Relaxed surfaces of Ta2VO6 (P42/mnm)

Miller indices refer to the conventional cell with roughly a = 4.8 Å, c = 9.1 Å. A slab's termination, or an adsorbate's site, needn't be the most stable one. Unless it was free, the lattice is the bulk crystal's, which may come from another functional.

A (110) slab (96 O, 32 Ta and 16 V atoms), relaxed in PBEsol:
144
Lattice="8.9696 0 0 0 13.4622 0 0 0 27.7268" pbc="T T F"
O 4.485 3.366 7.446
O 4.485 10.097 7.446
O 1.448 3.364 7.524
O 7.522 3.364 7.524
O 1.448 10.095 7.524
O 7.522 10.095 7.524
O 2.933 1.308 8.621
O 6.037 1.308 8.621
Ta 2.956 3.362 8.609
Ta 6.013 3.362 8.609
O 2.931 5.416 8.628
O 6.038 5.416 8.628
O 2.933 8.04 8.621
O 6.037 8.04 8.621
Ta 2.956 10.093 8.609
Ta 6.013 10.093 8.609
O 2.931 12.147 8.628
O 6.038 12.147 8.628
O 0 1.249 8.665
V 0 3.361 8.674
O 0 5.482 8.667
O 0 7.981 8.665
V 0 10.092 8.674
O 0 12.214 8.667
V 4.485 6.728 8.889
V 4.485 13.459 8.889
Ta 1.535 6.729 9.056
Ta 7.435 6.729 9.056
Ta 1.535 13.46 9.056
Ta 7.435 13.46 9.056
O 4.485 3.358 10.024
O 4.485 10.089 10.024
O 1.528 3.361 10.096
O 7.441 3.361 10.096
O 1.528 10.092 10.096
O 7.441 10.092 10.096
O 4.485 0.004 10.772
O 4.485 6.735 10.772
O 1.476 0.001 10.886
O 7.494 0.001 10.886
O 1.476 6.732 10.886
O 7.494 6.732 10.886
V 4.485 3.368 12.021
V 4.485 10.099 12.021
O 2.957 1.986 12.125
O 6.013 1.986 12.125
O 0 2.062 12.14
Ta 1.537 3.365 12.104
Ta 7.432 3.365 12.104
O 0 4.667 12.14
O 2.956 4.746 12.111
O 6.014 4.746 12.111
O 2.957 8.717 12.125
O 6.013 8.717 12.125
O 0 8.794 12.14
Ta 1.537 10.096 12.104
Ta 7.432 10.096 12.104
O 0 11.398 12.14
O 2.956 11.477 12.111
O 6.014 11.477 12.111
V 0 -0.001 12.328
Ta 3.127 -0.001 12.277
Ta 5.842 -0.001 12.277
V 0 6.73 12.328
Ta 3.127 6.73 12.277
Ta 5.842 6.73 12.277
O 1.536 6.728 13.623
O 7.433 6.728 13.623
O 1.536 13.459 13.623
O 7.433 13.459 13.623
O 4.485 6.728 13.746
O 4.485 13.459 13.746
O 4.485 3.367 14.03
O 4.485 10.098 14.03
O 1.542 3.37 14.105
O 7.428 3.37 14.105
O 1.542 10.101 14.105
O 7.428 10.101 14.105
V 0 3.366 15.41
Ta 3.077 3.366 15.443
Ta 5.892 3.366 15.443
V 0 10.097 15.41
Ta 3.077 10.097 15.443
Ta 5.892 10.097 15.443
Ta 1.535 0.001 15.6
Ta 7.435 0.001 15.6
O 0 1.304 15.59
O 2.961 1.383 15.615
O 6.009 1.383 15.615
O 2.959 5.349 15.621
O 6.01 5.349 15.621
O 0 5.429 15.597
Ta 1.535 6.732 15.6
Ta 7.435 6.732 15.6
O 0 8.035 15.59
O 2.961 8.114 15.615
O 6.009 8.114 15.615
O 2.959 12.08 15.621
O 6.01 12.08 15.621
O 0 12.16 15.597
V 4.485 -0.001 15.713
V 4.485 6.73 15.713
O 1.476 3.368 16.843
O 7.494 3.368 16.843
O 1.476 10.099 16.843
O 7.494 10.099 16.843
O 4.485 3.363 16.901
O 4.485 10.094 16.901
O 1.53 0.006 17.628
O 7.439 0.006 17.628
O 1.53 6.737 17.628
O 7.439 6.737 17.628
O 4.485 0.003 17.704
O 4.485 6.734 17.704
Ta 1.533 3.373 18.68
Ta 7.436 3.373 18.68
Ta 1.533 10.104 18.679
Ta 7.436 10.104 18.679
V 4.485 3.366 18.81
V 4.485 10.097 18.81
V 0 0.007 19.045
V 0 6.738 19.045
Ta 2.951 0.005 19.112
Ta 6.018 0.005 19.112
O 0 2.125 19.071
O 2.928 2.06 19.091
O 6.042 2.06 19.091
O 0 4.627 19.061
O 2.935 4.68 19.091
O 6.035 4.68 19.091
Ta 2.951 6.736 19.112
Ta 6.018 6.736 19.112
O 2.928 8.791 19.091
O 6.042 8.791 19.091
O 0 8.856 19.071
O 0 11.358 19.061
O 2.935 11.411 19.091
O 6.035 11.411 19.091
O 1.449 0.003 20.204
O 7.521 0.003 20.204
O 1.449 6.734 20.204
O 7.521 6.734 20.204
O 4.485 0.008 20.273
O 4.485 6.739 20.273

A (100) slab (48 O, 16 Ta and 8 V atoms), relaxed in PBEsol:
72
Lattice="4.7593 0 0 0 8.9696 0 0 0 33.4919" pbc="T T F"
O 3.006 0 7.444
O 2.944 2.961 7.416
O 2.944 6.008 7.416
V 2.363 4.485 8.431
Ta 2.506 1.529 8.518
Ta 2.506 7.441 8.518
O 1.297 0 9.249
O 1.282 2.93 9.277
O 1.282 6.039 9.277
O 3.686 4.485 9.803
O 3.794 1.507 9.856
O 3.794 7.463 9.856
V 0.067 0 10.819
Ta 0.043 3.113 10.811
Ta 0.043 5.857 10.811
O 1.033 1.512 11.734
O 1.033 7.457 11.734
O 1.116 4.485 11.802
O 3.43 2.945 12.244
O 3.43 6.024 12.244
O 3.36 0 12.274
Ta 2.393 1.53 13.146
Ta 2.393 7.44 13.146
V 2.47 4.485 13.203
O 1.502 0 14.095
O 1.481 2.972 14.156
O 1.481 5.998 14.156
O 3.838 1.53 14.598
O 3.838 7.44 14.598
O 3.91 4.485 14.65
V 0.04 0 15.553
Ta 0.052 2.946 15.556
Ta 0.052 6.024 15.556
O 1.015 1.512 16.52
O 0.973 4.485 16.488
O 1.015 7.458 16.52
O 3.353 0 17.005
O 3.394 2.973 16.973
O 3.394 5.997 16.973
Ta 2.432 1.539 17.937
V 2.419 4.485 17.94
Ta 2.432 7.431 17.937
O 1.53 0 18.843
O 1.458 2.955 18.895
O 1.458 6.014 18.895
O 3.86 1.513 19.337
O 3.86 7.456 19.337
O 3.882 4.485 19.398
V 0.091 0 20.29
Ta 0.014 2.955 20.347
Ta 0.014 6.015 20.347
O 1.05 1.539 21.25
O 0.981 4.485 21.219
O 1.05 7.43 21.25
O 3.495 0 21.691
O 3.413 2.972 21.759
O 3.413 5.997 21.759
Ta 2.423 1.373 22.682
V 2.447 4.485 22.675
Ta 2.423 7.597 22.682
O 1.415 2.978 23.637
O 1.415 5.992 23.637
O 1.308 0 23.69
O 3.663 1.554 24.215
O 3.677 4.485 24.243
O 3.663 7.416 24.215
Ta 0.127 2.956 24.976
Ta 0.127 6.014 24.976
V 4.744 0 25.062
O 0.628 4.485 26.049
O 0.565 1.524 26.078
O 0.565 7.446 26.078
